Relaxed crystal structures

MgNi2Pt9 (P4/mmm), relaxed in r2SCAN:
{"group": "P4/mmm", "cell": {"a": 3.871, "c": 11.658}, "sites": [["Mg", "1a", 0, 0, 0], ["Ni", "2g", 0, 0, 0.3381], ["Pt", "1c", 0.5, 0.5, 0], ["Pt", "2e", 0, 0.5, 0.5], ["Pt", "2h", 0.5, 0.5, 0.3349], ["Pt", "4i", 0, 0.5, 0.1717]]}

GdMg3Ni8 (R3m), relaxed in r2SCAN:
{"group": "R3m", "cell": {"a": 4.837, "c": 23.875}, "sites": [["Gd", "3a", 0, 0, 0], ["Mg", "3a", 0, 0, 0.1282], ["Mg", "3a", 0, 0, 0.4971], ["Mg", "3a", 0, 0, 0.6169], ["Ni", "3a", 0, 0, 0.311], ["Ni", "3a", 0, 0, 0.8118], ["Ni", "9b", 0.1664, 0.8336, 0.3971], ["Ni", "9b", 0.1683, 0.8317, 0.8933]]}

CeMg2Ni9 (R-3m), relaxed in r2SCAN:
{"group": "R-3m", "cell": {"a": 4.812, "c": 23.494}, "sites": [["Ce", "3a", 0, 0, 0], ["Mg", "6c", 0, 0, 0.1447], ["Ni", "3b", 0, 0, 0.5], ["Ni", "6c", 0, 0, 0.3341], ["Ni", "18h", 0.1651, 0.8349, 0.2486]]}
